Relaxed structures from a DFT study of an O vacancy near the interface of SiO2 on Si0.75Ge0.25(110) strained to Si

They can include metastable forms and reference structures, such as a clean host or a free molecule. Learned potentials proposed many of the starting structures, and made any amorphous part.

A periodic cell (Ge48H12O145Si256, charge +2), relaxed in HSE06:
461
Lattice="10.8886 11.5491 0 -10.8886 11.5491 0 -0.1192 0.8476 31.2664" pbc="T T T"
Si 1.531 4.031 0.642
Si -2.911 6.102 0.636
Si 1.477 7.885 0.642
Si 1.529 11.851 0.643
Si 7.95 13.748 0.635
Si 1.517 15.642 0.558
Si -2.904 17.63 0.636
Si 2.854 6.007 0.693
Si -8.157 9.862 0.719
Si 2.757 9.861 0.725
Si -2.938 13.716 0.657
Si 2.881 17.586 0.666
Si 1.464 19.437 0.681
Si 6.751 8.052 0.843
Si -2.798 9.942 0.814
Si 8.089 9.989 0.771
Si 6.636 11.804 0.849
Si 2.917 13.755 0.779
Si 6.694 15.713 0.845
Si -4.175 8.055 0.86
Si -4.234 11.768 0.864
Si -7.902 13.753 0.856
Si -4.192 15.685 0.855
Si -9.252 11.867 1.056
Si -1.409 2.235 2.487
Si 0.023 4.125 2.513
Si -1.388 6.034 2.471
Si 0.025 11.853 2.514
Si -1.373 13.751 2.468
Si 0.034 15.672 2.468
Si -1.386 17.564 2.474
Ge 0.031 7.952 2.566
Si -1.328 9.928 2.621
Ge 0.02 19.496 2.596
Si -1.366 21.451 2.619
Si -0.066 0.308 2.65
Si 4.034 6.049 2.723
Si -6.889 9.924 2.735
Si 4.015 9.901 2.707
Si 4.028 17.598 2.712
Ge -5.49 7.991 2.809
Ge 5.424 7.996 2.798
Si -5.492 11.779 2.808
Si 5.358 11.807 2.782
Si 4.056 13.735 2.794
Ge -5.458 15.692 2.835
Ge 5.413 15.68 2.819
Si -6.765 13.711 2.867
Si 1.298 4.173 4.525
Si -2.682 6.048 4.499
Si 1.25 11.819 4.549
Si -2.708 13.743 4.472
Si 8.15 13.749 4.489
Si 1.292 15.71 4.498
Si -2.672 17.594 4.505
Si 2.684 6.056 4.619
Si 1.313 7.948 4.612
Ge -2.676 9.897 4.61
Ge 2.661 9.904 4.644
Ge 8.178 9.901 4.611
Si -9.63 11.822 4.631
Si -4.068 11.831 4.643
Si 6.784 11.839 4.621
Si 2.675 17.594 4.608
Si 1.304 19.486 4.632
Si 6.83 7.934 4.69
Si -4.056 7.953 4.689
Ge -8.241 9.895 4.668
Ge -8.267 13.758 4.674
Ge 2.621 13.751 4.652
Si -4.008 15.678 4.686
Si 6.858 15.69 4.673
Ge -1.424 2.175 6.496
Ge -0.018 4.154 6.517
Si 4.092 6.043 6.518
Si -1.387 6.096 6.468
Si -0.026 11.79 6.514
Ge -1.41 13.715 6.487
Ge -0.011 15.699 6.502
Si -1.382 17.635 6.474
Si 4.086 17.594 6.509
Si -0.05 0.245 6.563
Si -5.447 7.969 6.583
Si -0.013 7.978 6.551
Si 5.439 7.971 6.584
Si -6.79 9.897 6.583
Si -1.36 9.885 6.591
Si 4.092 9.898 6.572
Si -5.416 11.804 6.569
Si 5.464 11.806 6.566
Ge -6.794 13.757 6.614
Ge 4.084 13.757 6.596
Si -5.407 15.697 6.569
Si 5.472 15.697 6.564
Si -0.023 19.528 6.565
Si -1.377 21.433 6.589
Ge -2.761 6.064 8.425
Ge -2.761 17.612 8.426
Si 1.34 4.109 8.495
Ge 2.723 6.051 8.482
Si -4.134 8.008 8.533
Si 1.346 7.997 8.477
Si 6.752 8.006 8.533
Si -8.146 9.872 8.511
Si -2.737 9.896 8.499
Si 2.745 9.873 8.504
Si 8.145 9.896 8.503
Ge -9.535 11.816 8.502
Si -4.088 11.813 8.497
Ge 1.353 11.815 8.475
Si 6.795 11.814 8.493
Si -2.758 13.737 8.469
Si 8.122 13.74 8.479
Si -8.183 13.771 8.544
Si 2.708 13.769 8.535
Si -4.105 15.65 8.503
Si 1.343 15.655 8.484
Si 6.776 15.654 8.497
Ge 2.72 17.601 8.477
Si 1.342 19.547 8.484
Si -1.399 2.188 10.399
Si -0.011 4.083 10.415
Ge -1.338 6.064 10.398
Si 4.082 6.086 10.436
Si 0.023 8.022 10.427
Si -1.372 9.899 10.413
Ge -5.482 11.812 10.446
Si -0.033 11.818 10.435
Ge 5.407 11.812 10.446
Si -1.395 13.734 10.389
Si -0.008 15.631 10.406
Ge -1.337 17.61 10.396
Si 4.08 17.637 10.434
Si 0.021 19.571 10.434
Si -1.374 21.448 10.416
Si -5.457 7.986 10.482
Si 5.432 7.986 10.483
Si -6.85 9.859 10.475
Si 4.038 9.859 10.471
Si -6.874 13.75 10.473
Si 4.014 13.749 10.466
Ge -5.47 15.672 10.463
Ge 5.416 15.673 10.459
Si -0.039 23.368 10.455
Si -2.755 13.74 12.31
Si 8.132 13.741 12.322
Si 1.322 15.647 12.344
Si 1.32 4.1 12.351
Ge -2.753 6.054 12.379
Ge 2.675 6.065 12.353
Si -4.144 7.992 12.435
Si 1.31 8.023 12.401
Si 6.747 7.992 12.435
Si -8.182 9.899 12.417
Ge -2.726 9.898 12.384
Si 2.709 9.9 12.414
Ge 8.163 9.899 12.389
Si -9.542 11.803 12.365
Si -4.111 11.835 12.399
Si 1.346 11.802 12.352
Si 6.779 11.835 12.402
Si -8.213 13.735 12.395
Si 2.678 13.732 12.39
Si -4.102 15.641 12.412
Si 6.785 15.643 12.408
Ge -2.752 17.602 12.375
Ge 2.676 17.614 12.355
Si 1.309 19.57 12.406
Ge -1.365 13.763 14.236
Ge -1.365 2.213 14.251
Si 0.008 4.153 14.29
Si -1.355 6.066 14.299
Ge 4.103 6.066 14.328
Si -0.026 7.981 14.344
Si -5.475 11.823 14.313
Ge 0.015 11.777 14.338
Si 5.422 11.823 14.32
Si -6.832 13.719 14.296
Si 4.059 13.716 14.292
Si -5.466 15.619 14.323
Si 5.422 15.617 14.317
Si 0.009 15.701 14.282
Si -1.354 17.613 14.292
Ge 4.099 17.612 14.336
Si -5.468 8.034 14.388
Si 5.426 8.035 14.389
Si -6.859 9.92 14.383
Si -1.406 9.86 14.373
Si 4.035 9.92 14.38
Si -0.026 19.529 14.35
Si -1.402 21.41 14.379
Ge 0.016 23.327 14.351
Si 1.463 4.099 16.138
Si 1.461 15.645 16.131
Ge -2.821 6.059 16.177
Si -4.141 11.822 16.239
Ge -2.697 13.738 16.245
Si 2.779 13.716 16.244
Si 6.749 15.631 16.237
Ge -2.814 17.607 16.171
Si 2.731 6.035 16.263
Si -2.826 9.902 16.25
Si 8.078 9.901 16.264
Si 1.359 11.848 16.319
Si 6.756 11.818 16.251
Si -9.533 11.851 16.334
Si -8.111 13.718 16.25
Ge 8.202 13.734 16.27
Si -4.148 15.639 16.251
Si 2.725 17.581 16.273
Si -4.215 8.015 16.385
Ge 1.311 7.974 16.35
Si 6.687 8.017 16.384
Si -8.182 9.926 16.368
Si 2.713 9.926 16.364
Ge 1.306 19.521 16.359
Si 0.183 4.198 18.042
Si -1.376 5.941 18.025
Si 0.18 15.739 18.035
Si -1.368 17.491 18.018
Si -1.228 13.874 18.142
Si -1.216 2.327 18.177
Si 4.037 5.982 18.201
Si -0.238 7.98 18.222
Si -1.489 9.977 18.151
Si -5.441 11.798 18.197
Si -0.041 11.816 18.229
Si 5.451 11.797 18.209
Si -6.774 13.73 18.197
Si 4.118 13.729 18.189
Si 5.457 15.646 18.196
Si -5.442 15.653 18.219
Si 4.037 17.507 18.209
Si -1.479 21.518 18.175
Si -0.221 19.519 18.25
Si -0.034 23.358 18.256
Si -5.633 7.941 18.359
Si 5.278 7.945 18.359
Si -6.899 9.98 18.372
Si 3.995 9.975 18.372
O -2.285 5.507 19.335
O -2.301 17.053 19.308
H -7.695 13.722 19.371
H 3.199 13.73 19.366
O -2.259 14.297 19.357
O 8.662 14.309 19.407
O 1.029 4.354 19.463
O -4.454 11.743 19.517
O 6.435 11.748 19.532
O 1.023 15.869 19.458
O 3.113 5.965 19.563
O -2.354 10.124 19.553
O 8.532 10.126 19.57
O -10.052 11.564 19.632
O 0.836 11.591 19.61
O -4.499 15.647 19.58
O 6.399 15.639 19.553
O 3.156 17.414 19.596
O 3.102 10.265 19.749
O -4.823 7.698 19.794
O 6.087 7.695 19.799
O -7.768 10.286 19.755
Si -2.92 4.135 19.913
Si -2.917 15.676 19.892
Si 1.895 5.343 20.406
Si -3.463 10.878 20.443
Si 1.917 16.811 20.424
Si 0.259 7.926 20.496
Si 1.743 10.644 20.549
Si 7.427 10.885 20.461
Si 0.32 19.432 20.523
Si -9.126 10.636 20.577
O 1.014 6.568 20.983
O 1.039 9.263 21.002
O 1.069 18.062 20.998
O 1.097 20.775 21.005
H -1.056 7.945 21.166
H -0.993 19.456 21.193
Si -4.806 8.227 21.31
Si 6.119 8.219 21.315
O -4.243 9.74 21.29
O 6.641 9.745 21.301
O -2.572 15.698 21.445
O -2.658 4.176 21.481
O -2.802 11.906 21.505
O 8.082 11.908 21.53
O 2.446 4.516 21.668
O 2.433 15.902 21.656
O 1.917 11.453 21.943
O 4.642 8.239 22.016
O -6.275 8.261 22.004
O -8.976 11.443 21.966
O -3.929 7.255 22.286
O -3.899 18.811 22.309
O -7.821 13.646 22.546
O -5.975 15.543 22.511
O 4.9 15.465 22.561
Si -7.561 15.232 22.696
O 3.084 13.561 22.798
Si 3.313 15.177 22.77
Si -2.207 4.629 22.935
O -4.287 13.613 22.945
Si -2.174 16.208 22.895
O -1.747 6.189 23.047
Si -3.224 12.413 22.977
Si 7.698 12.395 23.019
O 6.608 13.572 23.03
O -1.692 17.757 22.983
Si -8.834 12.539 23.139
Si 1.945 12.489 23.165
O -0.969 3.735 23.43
Si -2.842 7.303 23.486
Si -4.813 15.02 23.519
O -0.974 15.313 23.468
Si -2.766 18.863 23.483
O 0.683 1.713 23.615
Si 4.497 8.318 23.614
Si -6.456 8.378 23.607
O 0.598 13.264 23.565
Si 6.055 14.97 23.597
O -2.476 8.893 23.675
O -3.918 11.196 23.75
O -3.56 16.017 23.726
O -2.458 20.46 23.657
O -3.567 4.406 23.808
O 6.999 11.179 23.793
O -1.919 12.846 23.804
O 9.024 12.828 23.813
O 3.238 9.277 24.003
O -7.67 9.35 23.976
Si -0.694 2.324 24.167
O 2.936 4.038 24.239
O 4.119 6.866 24.23
Si -0.753 13.886 24.175
O 4.083 18.469 24.232
H 0.386 21.186 24.215
O -5.071 8.944 24.25
O 5.832 8.93 24.288
O 2.914 15.658 24.27
Si 7.243 9.736 24.42
Si -3.683 9.756 24.394
O 2.208 11.595 24.531
O -8.246 11.809 24.461
H 0.143 9.399 24.662
O -3.165 6.882 25.043
Si -8.493 10.297 24.995
O 5.316 14.849 25.043
O -5.509 14.888 24.981
O -3.028 18.444 25.044
O 0.821 21.476 25.016
Si 2.424 10.125 25.065
O 0.879 9.285 25.283
Si -6.968 15.336 25.503
Si 3.878 15.398 25.554
Si 3.586 6.663 25.747
O -0.749 2.617 25.772
O 1.965 6.933 25.812
O -0.78 14.109 25.784
Si 3.598 18.296 25.772
O -0.712 7.342 25.906
O -3.269 10.002 25.938
O 2.008 18.564 25.922
O 7.603 9.964 25.977
Si -2.128 6.56 26.24
O -0.601 18.725 26.203
O -1.748 4.999 26.299
O 3.943 5.202 26.3
Si 0.741 7.823 26.305
O -1.857 16.451 26.315
O 3.999 16.824 26.311
Si -2.075 18.052 26.298
O -7.976 10.095 26.519
H -4.22 12.316 26.483
H 6.586 12.265 26.489
O -7.495 14.163 26.452
O 3.235 14.269 26.498
O 4.327 7.791 26.615
O -6.507 7.883 26.6
O 2.88 9.957 26.584
Si -1.379 3.556 26.926
Si -4.098 10.948 26.982
Si 6.757 10.905 26.998
Si -1.425 15.033 26.951
Si 0.81 18.701 26.991
O 5.322 10.217 27.201
O -5.536 10.294 27.191
Si -6.788 9.316 27.291
Si 4.117 9.205 27.355
O -2.707 7.111 27.633
O -9.412 12.738 27.578
O 8.191 14.47 27.629
O -2.786 18.592 27.64
O -2.727 14.363 27.653
O 0.912 8.218 27.835
O 1.413 12.877 27.816
Si -8.138 13.72 27.836
Si 2.661 13.892 27.947
O 1.009 20.016 27.912
O 0.906 17.466 28.017
O -0.329 3.782 28.139
O -0.379 15.237 28.165
O -3.371 10.936 28.423
O 7.46 10.926 28.449
O 9.84 12.06 28.389
O 2.195 3.49 28.618
O -0.974 12.032 28.56
O -1.202 9.445 28.707
O 2.181 15.246 28.691
Si -10.38 12.23 28.767
O -7.077 12.952 28.791
O 3.784 13.119 28.82
Si 0.809 16.095 28.831
O -1.22 21.041 28.767
O -3.507 5.035 28.915
O 3.86 8.839 28.896
O -7.013 8.946 28.856
O -3.51 16.498 28.947
Si -3.435 6.629 28.995
Si 0.351 9.166 29.04
O 1.143 10.577 29.036
Si 0.589 12.106 28.964
Si -3.421 14.904 29.013
Si 7.489 14.993 28.995
Si -3.457 18.092 29.01
O -4.933 7.235 29.082
Si -1.936 10.842 29.099
Si 8.924 10.891 29.071
O -4.944 14.381 29.1
O 5.984 14.441 29.094
O -4.966 18.678 29.11
Si 0.347 20.842 29.112
Si 0.726 3.47 29.306
O 1.015 22.335 29.293
O 0.578 1.904 29.89
Si 4.78 7.948 29.905
Si -6.111 8.038 29.856
Si -6.071 13.566 29.902
Si 4.832 13.675 29.915
O -2.549 7.034 30.3
O -2.569 14.468 30.33
O 8.359 14.56 30.309
O -2.558 18.524 30.298
O 0.714 12.811 30.408
O 0.553 16.397 30.399
O 0.594 4.549 30.489
O 0.535 8.493 30.481
O 0.495 20.13 30.544
O 3.795 18.563 30.64
O 3.797 6.936 30.691
O -2.024 10.906 30.7
O 8.872 11.079 30.67
H 3.575 10.745 30.846
H -7.359 10.874 30.841
O -5.349 12.442 30.802
O 5.53 12.504 30.78
O -5.39 9.036 30.898
O 5.518 8.981 30.892
O -6.943 14.515 30.888
O 4.01 14.641 30.914
H -5.302 16.548 31.017
H 5.605 16.594 30.99

A periodic cell (Ge48H12O145Si256, charge +1, net moment 1 μB), relaxed in HSE06:
461
Lattice="10.8886 11.5491 0 -10.8886 11.5491 0 -0.1192 0.8476 31.2664" pbc="T T T"
Si 1.538 15.644 0.545
Si 1.53 4.094 0.617
Si -2.905 6.101 0.632
Si 1.54 11.862 0.638
Si 2.882 6.026 0.734
Si 1.492 7.89 0.656
Si -8.145 9.89 0.74
Si 2.76 9.87 0.727
Si -9.384 11.872 0.679
Si -2.939 13.715 0.667
Si 7.974 13.745 0.653
Si -2.897 17.629 0.66
Si 2.882 17.598 0.668
Si 1.483 19.462 0.663
Si 8.082 9.94 0.833
Si -2.812 9.954 0.813
Si 6.668 11.79 0.849
Si -7.975 13.748 0.823
Si 2.946 13.756 0.753
Si 6.707 15.705 0.844
Si 6.734 8.031 0.89
Si -4.167 8.051 0.853
Si -4.255 11.78 0.873
Si -4.183 15.689 0.865
Si 0.01 0.309 2.544
Si -1.379 2.211 2.488
Si 0.022 4.13 2.492
Si -1.385 6.034 2.471
Si 0.03 11.859 2.51
Si -1.367 13.756 2.47
Si 0.046 15.672 2.458
Si -1.367 17.573 2.481
Ge 0.029 7.957 2.566
Si -1.329 9.936 2.614
Ge 0.032 19.505 2.581
Si -1.335 21.477 2.639
Si -6.887 9.909 2.721
Si 4.018 9.908 2.712
Si 4.037 17.602 2.71
Si 4.049 6.051 2.754
Ge -5.483 7.999 2.805
Ge 5.413 7.995 2.833
Si -5.53 11.798 2.804
Si 5.374 11.806 2.776
Si -6.822 13.73 2.823
Si 4.07 13.734 2.779
Ge -5.468 15.674 2.836
Ge 5.419 15.684 2.815
Si 1.293 4.167 4.513
Si -2.678 6.051 4.498
Si 1.253 11.824 4.546
Si -2.71 13.745 4.471
Si 8.166 13.748 4.479
Si 1.302 15.713 4.49
Si -2.668 17.593 4.505
Si 2.675 6.051 4.627
Si 1.314 7.95 4.61
Ge -2.685 9.909 4.599
Ge 2.661 9.909 4.645
Ge 8.198 9.909 4.617
Si -9.643 11.822 4.568
Si -4.085 11.842 4.625
Si 6.796 11.842 4.621
Ge 2.63 13.752 4.637
Si 2.68 17.601 4.603
Si 1.311 19.495 4.621
Si 6.848 7.945 4.699
Si -4.05 7.951 4.678
Ge -8.236 9.905 4.656
Ge -8.271 13.753 4.667
Si -4.01 15.681 4.677
Si 6.869 15.687 4.666
Si -0.033 0.246 6.526
Ge -1.418 2.17 6.49
Ge -0.018 4.154 6.508
Si 4.093 6.045 6.518
Si -1.383 6.094 6.465
Si -0.017 7.984 6.546
Si -0.026 11.794 6.51
Ge -1.41 13.718 6.484
Ge -0.007 15.7 6.494
Si -1.378 17.638 6.471
Si 4.091 17.596 6.502
Si -5.446 7.976 6.572
Si 5.444 7.972 6.585
Si -6.793 9.902 6.573
Si -1.364 9.892 6.58
Si 4.096 9.9 6.571
Si -5.417 11.809 6.562
Si 5.468 11.808 6.561
Ge -6.8 13.759 6.602
Ge 4.088 13.759 6.587
Si -5.408 15.696 6.563
Si 5.478 15.699 6.555
Si -0.018 19.53 6.556
Si -1.367 21.44 6.594
Ge -2.762 6.067 8.418
Ge -2.759 17.613 8.424
Si 1.341 4.109 8.487
Ge 2.722 6.053 8.479
Si -4.136 8.011 8.523
Si 1.345 8 8.472
Si 6.755 8.009 8.535
Si -8.144 9.876 8.503
Si -2.737 9.9 8.493
Si 2.746 9.874 8.501
Si 8.15 9.899 8.503
Ge -9.536 11.819 8.48
Si -4.089 11.817 8.489
Ge 1.354 11.817 8.47
Si 6.797 11.816 8.491
Si -2.757 13.74 8.467
Si 8.127 13.74 8.472
Si -8.181 13.772 8.537
Si 2.709 13.771 8.526
Si -4.107 15.652 8.496
Si 1.344 15.658 8.478
Si 6.779 15.654 8.49
Ge 2.723 17.604 8.47
Si 1.344 19.55 8.477
Si -1.399 2.188 10.394
Si -0.011 4.085 10.407
Ge -1.339 6.065 10.39
Si 4.081 6.088 10.433
Si 0.022 8.024 10.423
Si -1.373 9.902 10.408
Ge -5.483 11.814 10.438
Si -0.033 11.82 10.431
Ge 5.407 11.814 10.443
Si -1.395 13.737 10.388
Si -0.007 15.633 10.402
Ge -1.337 17.612 10.395
Si 4.08 17.638 10.427
Si 0.022 19.573 10.429
Si -1.373 21.451 10.416
Si -0.036 23.37 10.439
Si -5.457 7.989 10.473
Si 5.432 7.987 10.483
Si -6.852 9.862 10.468
Si 4.038 9.861 10.469
Si -6.875 13.751 10.467
Si 4.013 13.751 10.46
Ge -5.471 15.674 10.457
Ge 5.417 15.675 10.451
Si 1.317 4.101 12.345
Si 1.344 11.803 12.35
Si -2.757 13.742 12.31
Si 8.131 13.743 12.317
Si 1.321 15.649 12.341
Ge 2.675 17.616 12.349
Ge -2.754 6.056 12.371
Ge 2.673 6.067 12.35
Si -4.146 7.994 12.427
Si 1.308 8.025 12.397
Si 6.745 7.994 12.437
Si -8.184 9.9 12.41
Ge -2.728 9.9 12.379
Si 2.708 9.901 12.413
Ge 8.162 9.9 12.388
Si -9.545 11.804 12.354
Si -4.113 11.837 12.392
Si 6.777 11.836 12.401
Si -8.215 13.736 12.388
Si 2.677 13.734 12.385
Si -4.105 15.643 12.406
Si 6.783 15.644 12.401
Ge -2.753 17.604 12.378
Si 1.307 19.571 12.403
Ge -1.368 2.214 14.247
Ge -1.368 13.766 14.239
Si 0.004 4.155 14.284
Si -1.358 6.067 14.291
Ge 4.098 6.068 14.327
Si -0.029 7.983 14.34
Si -5.478 11.825 14.304
Ge 0.012 11.778 14.336
Si 5.42 11.824 14.321
Si -6.837 13.72 14.29
Si 4.056 13.717 14.29
Si -5.47 15.62 14.314
Si 5.419 15.618 14.31
Si 0.006 15.703 14.28
Si -1.359 17.614 14.299
Ge 4.096 17.613 14.332
Si -0.03 19.529 14.348
Ge 0.012 23.327 14.34
Si -5.471 8.035 14.38
Si 5.424 8.036 14.392
Si -6.863 9.921 14.376
Si -1.409 9.862 14.37
Si 4.032 9.922 14.381
Si -1.406 21.41 14.377
Si 1.457 4.101 16.133
Si 1.454 15.645 16.132
Ge -2.823 6.059 16.169
Si -2.829 9.905 16.249
Si -4.143 11.826 16.229
Si -8.119 13.719 16.241
Si 2.776 13.717 16.243
Si -4.155 15.64 16.243
Si 6.746 15.631 16.231
Ge -2.819 17.607 16.184
Si 2.725 6.038 16.262
Ge 1.305 7.977 16.348
Si 8.076 9.901 16.266
Si 6.753 11.818 16.255
Si -9.54 11.851 16.325
Si 1.355 11.85 16.32
Ge -2.7 13.741 16.251
Ge 8.2 13.734 16.267
Si 2.717 17.582 16.268
Si -4.217 8.015 16.376
Si 6.682 8.018 16.39
Si -8.19 9.928 16.358
Si 2.71 9.928 16.365
Ge 1.297 19.521 16.36
Si 0.179 4.198 18.039
Si -1.38 5.941 18.018
Si 0.175 15.739 18.037
Si -1.378 17.487 18.036
Si -1.221 2.327 18.175
Si 4.03 5.982 18.202
Si -0.248 7.983 18.217
Si -1.497 9.983 18.155
Si -5.446 11.802 18.18
Si -0.045 11.818 18.231
Si 5.452 11.795 18.217
Si -6.784 13.73 18.185
Si 4.117 13.728 18.187
Si -1.234 13.877 18.154
Si 5.451 15.647 18.186
Si -5.452 15.652 18.204
Si 4.03 17.508 18.202
Si -1.481 21.517 18.177
Si -5.641 7.942 18.342
Si -0.228 19.515 18.256
Si -0.036 23.358 18.252
Si 5.271 7.945 18.367
Si -6.9 9.983 18.353
Si 3.99 9.977 18.375
O -2.292 5.509 19.325
O -2.292 17.045 19.342
H -7.7 13.719 19.363
H 3.199 13.733 19.365
O -2.248 14.299 19.385
O 8.658 14.312 19.405
O 1.025 4.351 19.46
O 6.431 11.743 19.544
O -4.459 11.755 19.499
O 6.392 15.641 19.544
O 1.022 15.869 19.458
O 3.111 5.958 19.567
O -2.358 10.14 19.56
O 8.53 10.127 19.57
O -10.047 11.566 19.622
O 0.83 11.591 19.614
O -4.505 15.641 19.559
O 3.155 17.413 19.593
O -7.759 10.294 19.738
O -4.837 7.704 19.781
O 6.072 7.695 19.811
O 3.097 10.268 19.753
Si -2.927 4.139 19.907
Si -2.932 15.671 19.909
Si 1.889 5.339 20.407
Si -3.48 10.89 20.438
Si 1.916 16.813 20.423
Si 0.249 7.922 20.49
Si 7.431 10.883 20.47
Si 0.323 19.437 20.528
Si -9.115 10.639 20.566
Si 1.735 10.641 20.551
O 1.004 6.564 20.977
O 1.032 9.257 20.996
O 1.069 18.063 20.999
O 1.117 20.774 20.982
H -1.065 7.942 21.16
H -0.984 19.465 21.21
Si -4.827 8.236 21.295
Si 6.107 8.22 21.328
O 6.651 9.738 21.311
O -4.27 9.751 21.271
O -2.674 4.188 21.474
O -2.84 11.922 21.509
O 8.09 11.904 21.537
O -2.659 15.686 21.477
O 2.433 4.515 21.673
O 2.429 15.904 21.655
O -8.944 11.453 21.942
O -6.296 8.269 21.99
O 4.63 8.263 22.025
O 1.902 11.439 21.952
O -3.946 7.264 22.264
O -3.931 18.8 22.327
O -7.815 13.65 22.558
O 4.892 15.446 22.555
O -6 15.564 22.561
Si -7.586 15.238 22.718
O 3.057 13.556 22.79
Si 3.304 15.169 22.767
Si -2.218 4.635 22.929
Si -2.229 16.178 22.925
O -1.768 6.198 23.042
Si -3.265 12.411 22.986
Si 7.71 12.395 23.028
O -4.335 13.605 22.977
O 6.605 13.56 23.024
O -1.736 17.725 22.997
Si -8.834 12.534 23.131
Si 1.925 12.481 23.169
O -0.969 3.746 23.402
Si -2.861 7.319 23.466
O -1.012 15.287 23.468
Si -2.796 18.841 23.501
O 0.682 1.72 23.583
Si 4.489 8.333 23.625
Si -6.475 8.37 23.595
O -2.497 8.91 23.645
O 0.567 13.243 23.561
Si -4.864 15.001 23.577
Si 6.051 14.957 23.589
O -3.961 11.19 23.745
O -2.471 20.431 23.674
O -3.579 4.403 23.797
O 7.02 11.175 23.804
O -1.954 12.829 23.815
O 9.022 12.854 23.825
O -3.593 15.977 23.794
O -7.702 9.318 23.983
O 3.231 9.289 24.018
Si -0.68 2.342 24.155
O 4.112 6.876 24.231
O -5.093 8.94 24.238
Si -0.782 13.864 24.18
O 4.09 18.448 24.204
O 2.879 4.04 24.254
O 5.825 8.941 24.299
O 2.909 15.645 24.269
Si 7.247 9.731 24.433
Si -3.706 9.753 24.385
O 2.199 11.603 24.541
O -8.247 11.808 24.457
H 0.142 9.431 24.683
H 0.378 20.763 24.862
O 0.776 21.632 24.87
O -3.195 6.924 25.025
Si -8.516 10.299 24.981
O -5.595 14.838 25.022
O 5.313 14.83 25.035
Si 2.423 10.137 25.086
O -3.048 18.414 25.063
O 0.875 9.304 25.303
Si -7.051 15.324 25.538
Si 3.877 15.381 25.55
Si 3.573 6.674 25.748
Si 3.598 18.275 25.741
O -0.698 2.663 25.751
O 1.953 6.953 25.802
O -0.797 14.085 25.787
O -0.726 7.349 25.903
O -3.285 9.996 25.926
O 1.996 18.518 25.857
O 7.617 9.947 25.987
O -1.822 5.006 26.204
Si -2.156 6.575 26.214
O -0.595 18.706 26.153
O 3.914 5.212 26.3
Si 0.725 7.83 26.312
O 4.004 16.811 26.299
Si -2.074 18.034 26.306
O -1.828 16.437 26.35
O -8.002 10.066 26.504
H -4.239 12.306 26.479
H 6.628 12.252 26.525
O -7.662 14.217 26.515
O 3.233 14.256 26.495
O 4.318 7.798 26.616
O -6.531 7.869 26.575
O 2.897 9.976 26.599
Si -1.322 3.625 26.892
Si -4.114 10.937 26.976
Si 6.79 10.887 27.027
Si -1.428 15 26.971
Si 0.814 18.599 26.951
O 5.346 10.209 27.217
O -5.553 10.28 27.176
Si -6.807 9.3 27.279
Si 4.129 9.21 27.368
O -2.715 7.103 27.622
O -2.747 14.354 27.659
O 8.319 14.482 27.664
O -2.754 18.595 27.654
O 0.903 8.24 27.836
O 1.446 12.832 27.818
O -9.547 12.964 27.878
Si 2.69 13.851 27.95
O 0.898 17.329 27.916
O 1.028 19.878 27.896
O -0.235 4.006 28.024
Si -8.232 13.885 27.979
O -0.381 15.144 28.195
O -3.371 10.926 28.408
O 7.503 10.891 28.467
O -0.967 12.021 28.547
O 9.871 12.062 28.613
O 2.275 3.728 28.721
O -1.208 9.439 28.736
O 2.192 15.185 28.717
O -1.174 21.007 28.715
O -7.01 8.919 28.841
O 3.841 13.098 28.798
Si 0.812 16.02 28.83
Si 0.972 4.692 28.859
O -3.481 5.02 28.912
O 3.875 8.838 28.907
O -7.136 13.079 28.856
Si -3.435 6.614 28.99
Si 0.592 12.097 28.97
Si -10.345 12.159 29.021
Si -3.421 14.912 29.027
Si 7.559 14.98 29.008
O -3.467 16.509 28.953
Si -3.439 18.103 29.025
O -4.94 7.203 29.066
Si 0.347 9.16 29.063
O 1.14 10.568 29.069
Si -1.942 10.844 29.099
Si 8.955 10.825 29.127
O -4.949 14.423 29.109
O 6.054 14.404 29.076
O -4.953 18.68 29.111
Si 0.389 20.768 29.064
O 1.137 22.204 29.12
Si -6.103 8.024 29.848
Si 4.794 7.947 29.919
Si -6.081 13.642 29.944
Si 4.886 13.659 29.9
O -2.552 7.034 30.291
O -2.568 14.463 30.338
O 8.397 14.561 30.338
O -2.556 18.546 30.318
O 0.591 4.872 30.431
O 0.713 12.819 30.405
O 0.571 16.401 30.379
O 0.547 8.477 30.496
O -10.228 12.877 30.463
O 0.512 20.105 30.526
O 3.806 18.558 30.646
O 3.81 6.941 30.71
O -2.041 10.938 30.696
O 8.865 10.88 30.727
O -5.357 12.481 30.8
O 5.566 12.487 30.775
O -5.357 9.024 30.868
O 5.533 8.976 30.907
H 3.586 10.75 30.853
H -7.321 10.775 30.867
O 4.046 14.623 30.89
O -6.891 14.609 30.95
H -5.271 16.572 31.01
H 5.621 16.586 30.987
